Orthorhombic Hf3P2SeS2 from first principles

Hf3P2SeS2 was modelled from Hf3P2S3 (P-62m; itself a randomly generated crystal) by replacing 33.3% of the S by Se in an ordered pattern.

We optimised the atoms and lattice with plane-wave PBE in GPAW, keeping the symmetry. For comparison we relaxed it with the machine-learned potential PET-OMat-S.

Computing times, on virtual CPUs of a shared server
Method | k-points | One run
PBE (GPAW) | 6×6×10 | 2.8 min on 2 CPUs
PET-OMat-S | n/a | under 1 s on 1 CPU
One run is the wall time to compute the 8-atom cell from scratch, at fixed geometry with those k-points, plus any analysis of its bands, orbitals and charges, which differs between methods.

A machine-learned potential finds that this structure, once disturbed, distorts and gains at least 103 meV per atom. The density of states is a broadened average over interpolated bands, and can be 20% or more from the value at the Fermi level itself. The formation energy's elemental references include orthorhombic P and the S8 molecule.

The crystal is orthorhombic (Amm2). Its primitive cell in extended XYZ format, in Å:
8
Lattice="7.2243 -0.029 0 -3.6373 6.2419 0 0 0 3.5518" pbc="T T T"
P 0 4.15 0
P 3.594 2.075 0
Se 2.708 4.69 1.776
S 6.307 1.522 1.776
S -1.836 6.223 1.776
Hf -2.109 3.72 1.776
Hf 1.408 2.439 1.776
Hf 4.276 0.033 1.776

Property | PBE | PET-OMat-S
Formation energy (eV/atom) | −1.058 | −1.046
Volume per atom (Å³) | 19.97 | 20.03
Density of states within 0.4 eV of E_F (states/eV per atom) | 0.20 | n/a

It has no band gap in PBE, and the states at the Fermi level are mainly Hf d and P p.

At 0 K, PET-OMat-S finds it unstable against strain.